Relaxed crystal structures

PbY2Te4 (C2/m), relaxed in r2SCAN+rVV10:
{"group": "C2/m", "cell": {"a": 16.643, "b": 4.399, "c": 7.607, "beta": 115.3}, "sites": [["Y", "4i", 0.2609, 0, 0.2762], ["Pb", "2a", 0, 0, 0], ["Te", "4i", 0.1265, 0, 0.4606], ["Te", "4i", 0.3597, 0, 0.0148]]}

PbPr2S4 (I-42d), relaxed in r2SCAN+rVV10:
{"group": "I-42d", "cell": {"a": 8.708, "c": 8.695}, "sites": [["Pb", "4a", 0, 0, 0], ["Pr", "8d", 0.3668, 0.25, 0.125], ["S", "16e", 0.0754, 0.1733, 0.3075]]}

PbLa2Se4 (I-42d), relaxed in r2SCAN+rVV10:
{"group": "I-42d", "cell": {"a": 9.117, "c": 9.092}, "sites": [["Pb", "4a", 0, 0, 0], ["La", "8d", 0.3656, 0.25, 0.125], ["Se", "16e", 0.0742, 0.1744, 0.3063]]}
